Relaxed structures: Ba4SrB3N6

One point defect at a time was put into Ba4SrB3N6: N vacancy; Ba vacancy; O interstitial. The perfect cell has 28 atoms. Its lattice was held, and the atoms relaxed.

Ba4SrB3N6 (Im-3m), relaxed in PBEsol (VASP):
{"group": "Im-3m", "cell": {"a": 7.93}, "sites": [["B", "6b", 0, 0, 0.5], ["Ba", "8c", 0.25, 0.25, 0.25], ["N", "12e", 0, 0, 0.3284], ["Sr", "2a", 0, 0, 0]]}

Ba4SrB3N6 (Im-3m), relaxed in LDA (SIESTA):
{"group": "Im-3m", "cell": {"a": 7.877}, "sites": [["B", "6b", 0, 0, 0.5], ["Ba", "8c", 0.25, 0.25, 0.25], ["N", "12e", 0, 0, 0.3262], ["Sr", "2a", 0, 0, 0]]}

A neutral N vacancy in Ba4SrB3N6 (Im-3m), 28-atom cell, relaxed in PBEsol (VASP):
{"group": "P4mm", "cell": {"a": 7.93, "c": 7.93}, "sites": [["B", "1a", 0, 0, 0.5144], ["B", "1b", 0.5, 0.5, 0.0045], ["B", "2c", 0, 0.5, 0.0024], ["B", "2c", 0, 0.5, 0.4955], ["Ba", "4d", 0.2443, 0.2443, 0.7386], ["Ba", "4d", 0.2527, 0.2527, 0.2503], ["N", "1a", 0, 0, 0.6887], ["N", "1b", 0.5, 0.5, 0.1769], ["N", "1b", 0.5, 0.5, 0.8339], ["N", "4e", 0, 0.3284, 0.0028], ["N", "4f", 0.1716, 0.5, 0.4967], ["Sr", "1a", 0, 0, 0.9932], ["Sr", "1b", 0.5, 0.5, 0.5104]]}

A neutral N vacancy in Ba4SrB3N6 (Im-3m), 28-atom cell, relaxed in r2SCAN (VASP):
{"group": "P4mm", "cell": {"a": 8.006, "c": 8.006}, "sites": [["B", "1a", 0, 0, 0.5178], ["B", "1b", 0.5, 0.5, 0.0046], ["B", "2c", 0, 0.5, 0.0034], ["B", "2c", 0, 0.5, 0.4949], ["Ba", "4d", 0.2422, 0.2422, 0.7359], ["Ba", "4d", 0.2524, 0.2524, 0.25], ["N", "1a", 0, 0, 0.6923], ["N", "1b", 0.5, 0.5, 0.1748], ["N", "1b", 0.5, 0.5, 0.8364], ["N", "4e", 0, 0.3308, 0.0041], ["N", "4f", 0.1693, 0.5, 0.4959], ["Sr", "1a", 0, 0, 0.9931], ["Sr", "1b", 0.5, 0.5, 0.5118]]}

A neutral N vacancy in Ba4SrB3N6 (Im-3m), 28-atom cell, relaxed in LDA (SIESTA):
{"group": "P4mm", "cell": {"a": 7.877, "c": 7.877}, "sites": [["B", "1a", 0, 0, 0.5106], ["B", "1b", 0.5, 0.5, 0.0054], ["B", "2c", 0, 0.5, 0.0017], ["B", "2c", 0, 0.5, 0.496], ["Ba", "4d", 0.2457, 0.2457, 0.7406], ["Ba", "4d", 0.2527, 0.2527, 0.2497], ["N", "1a", 0, 0, 0.6868], ["N", "1b", 0.5, 0.5, 0.1801], ["N", "1b", 0.5, 0.5, 0.8324], ["N", "4e", 0, 0.3261, 0.0017], ["N", "4f", 0.1739, 0.5, 0.4975], ["Sr", "1a", 0, 0, 0.993], ["Sr", "1b", 0.5, 0.5, 0.5098]]}

A neutral Ba vacancy in Ba4SrB3N6 (Im-3m), 28-atom cell, relaxed in PBEsol (VASP):
{"group": "R-3m", "cell": {"a": 11.215, "c": 13.736}, "sites": [["B", "18h", 0.0098, 0.5049, 0.2504], ["Ba", "3b", 0, 0, 0.5], ["Ba", "9d", 0, 0.5, 0.5], ["Ba", "9e", 0, 0.5, 0], ["N", "18h", 0.0952, 0.5476, 0.814], ["N", "18h", 0.1071, 0.2142, 0.6459], ["Sr", "6c", 0, 0, 0.2291]]}

A neutral Ba vacancy in Ba4SrB3N6 (Im-3m), 28-atom cell, relaxed in r2SCAN (VASP):
{"group": "R-3m", "cell": {"a": 11.322, "c": 13.866}, "sites": [["B", "18h", 0.0092, 0.5046, 0.2505], ["Ba", "3b", 0, 0, 0.5], ["Ba", "9d", 0, 0.5, 0.5], ["Ba", "9e", 0, 0.5, 0], ["N", "18h", 0.0945, 0.5473, 0.813], ["N", "18h", 0.108, 0.216, 0.6449], ["Sr", "6c", 0, 0, 0.2277]]}

A neutral Ba vacancy in Ba4SrB3N6 (Im-3m), 28-atom cell, relaxed in LDA (SIESTA):
{"group": "R-3m", "cell": {"a": 11.139, "c": 13.643}, "sites": [["B", "18h", 0.0107, 0.5054, 0.2514], ["Ba", "3b", 0, 0, 0.5], ["Ba", "9d", 0, 0.5, 0.5], ["Ba", "9e", 0, 0.5, 0], ["N", "18h", 0.0957, 0.5478, 0.8137], ["N", "18h", 0.1057, 0.2113, 0.6473], ["Sr", "6c", 0, 0, 0.228]]}

A neutral O interstitial in Ba4SrB3N6 (Im-3m), 28-atom cell, relaxed in PBEsol (VASP):
29
Lattice="0 7.9305 0 7.9305 0 0 0 0 -7.9305" pbc="T T T"
N 2.577 7.799 -7.917
N 5.257 0.286 -7.815
N 3.976 3.968 -6.645
Ba 1.793 5.783 -6.051
Ba 5.602 6.3 -6.094
Ba 2.424 1.605 -6.05
Ba 6.202 2.191 -6.015
N 0.015 0.026 -5.392
N 3.825 6.679 -4.18
O 4.128 1.366 -4.11
Sr 3.958 4.06 -4.063
B 7.927 0.053 -4.037
N 1.346 3.889 -4.019
B 7.923 3.998 -3.988
N 6.568 4.099 -3.988
B 3.972 0.026 -3.494
N 7.905 0.082 -2.682
Ba 2.051 6.101 -2.075
Ba 5.896 6.08 -2.079
N 3.983 0.094 -2.045
Ba 1.997 2.007 -2.031
Ba 5.883 2.009 -1.985
N 3.95 4.024 -1.426
B 3.943 0.072 -0.549
N 0.121 2.641 -0.071
B 3.962 3.995 -0.071
B 7.929 3.994 -0.107
N 7.804 5.341 -0.109
Sr 0.007 0.027 -0.043

A neutral O interstitial in Ba4SrB3N6 (Im-3m), 28-atom cell, relaxed in r2SCAN (VASP):
29
Lattice="0 8.0055 0 8.0055 0 0 0 0 -8.0055" pbc="T T T"
N 5.289 0.271 -7.901
N 4.015 4.004 -6.72
Ba 5.661 6.359 -6.15
Ba 2.457 1.606 -6.103
Ba 6.253 2.202 -6.066
Ba 1.818 5.838 -6.111
N 0.017 0.026 -5.43
N 3.869 6.763 -4.217
B 8.002 0.053 -4.079
O 4.162 1.373 -4.134
N 1.342 3.938 -4.059
Sr 3.997 4.099 -4.098
B 7.999 4.036 -4.03
N 6.648 4.127 -4.03
B 4.01 0.025 -3.517
N 7.979 0.081 -2.73
N 4.02 0.094 -2.069
Ba 2.015 2.027 -2.051
Ba 5.952 6.138 -2.092
Ba 2.067 6.159 -2.095
Ba 5.936 2.024 -2
N 3.987 4.062 -1.416
B 3.976 0.072 -0.566
N 0.108 2.687 -0.07
B 4 4.032 -0.066
B 8.002 4.036 -0.104
N 7.887 5.379 -0.106
Sr 0.012 0.032 -0.044
N 2.605 7.891 -0.006

A neutral O interstitial in Ba4SrB3N6 (Im-3m), 28-atom cell, relaxed in LDA (SIESTA):
29
Lattice="0 7.8767 0 7.8767 0 0 0 0 -7.8767" pbc="T T T"
N 2.545 7.712 -7.867
N 5.224 0.301 -7.743
N 3.954 3.913 -6.583
Ba 5.562 6.231 -6.067
Ba 2.42 1.551 -5.983
Ba 1.77 5.697 -6.042
Ba 6.18 2.164 -5.935
N 0.017 7.866 -5.369
N 3.774 6.666 -4.19
O 4.139 1.403 -4.069
B 7.872 0.046 -4.006
N 1.349 3.837 -3.994
Sr 3.928 4.028 -4.037
B 7.868 3.976 -3.954
N 6.507 4.104 -3.961
B 3.952 0.057 -3.482
N 7.845 0.105 -2.644
Ba 2.018 6.067 -2.094
Ba 5.856 6.052 -2.078
N 3.961 0.107 -2.032
Ba 1.987 2.008 -2.002
Ba 5.853 2.027 -1.945
N 3.915 4.022 -1.435
B 3.914 0.067 -0.539
B 3.933 3.966 -0.071
B 7.872 3.96 -0.113
N 7.726 5.314 -0.135
Sr 0.004 0.023 -0.04
N 0.144 2.603 -0.046
